Relaxed surfaces of LuMnRu (Imma)

Miller indices refer to the conventional cell with roughly a = 5.2 Å, b = 5.3 Å, c = 7.3 Å. A slab's termination, or an adsorbate's site, needn't be the most stable one. Unless it was free, the lattice is the bulk crystal's, which may come from another functional.

A (101) slab with CO added as an adsorbate (1 C, 4 Lu, 4 Mn, 1 O and 4 Ru atoms, net moment 1.4 μB), relaxed in RPBE with the first 7 atoms held:
14
Lattice="5.3149 0 0 -2.5385 4.6695 0 0 0 23.1956" pbc="T T F"
Mn 1.514 3.84 6.512
Lu -1.14 2.258 6.942
Mn 2.636 0.013 8.471
Ru 1.435 2.309 8.471
Ru -2.494 4.641 8.471
Lu -1.212 2.301 10.083
Mn 1.423 0.734 10.612
Lu 1.48 3.86 11.171
Ru 2.834 1.576 12.691
Ru -1.181 3.761 12.691
Mn 0.201 1.46 12.822
C 1.578 0.641 14.068
Lu 1.178 4.04 14.371
O 1.983 0.399 15.314

A (101) slab (4 Lu, 4 Mn and 4 Ru atoms, net moment 0.6 μB), relaxed in RPBE with the first 7 atoms held:
12
Lattice="5.3149 0 0 -2.5385 4.6695 0 0 0 23.1956" pbc="T T F"
Mn 1.514 3.84 6.512
Lu -1.14 2.258 6.942
Mn 2.636 0.013 8.471
Ru 1.435 2.309 8.471
Ru -2.494 4.641 8.471
Lu -1.212 2.301 10.083
Mn 1.423 0.734 10.612
Lu 1.494 3.852 11.102
Mn 0.169 1.48 12.746
Ru 2.794 1.585 12.705
Ru -1.208 3.792 12.704
Lu 1.204 4.025 14.21
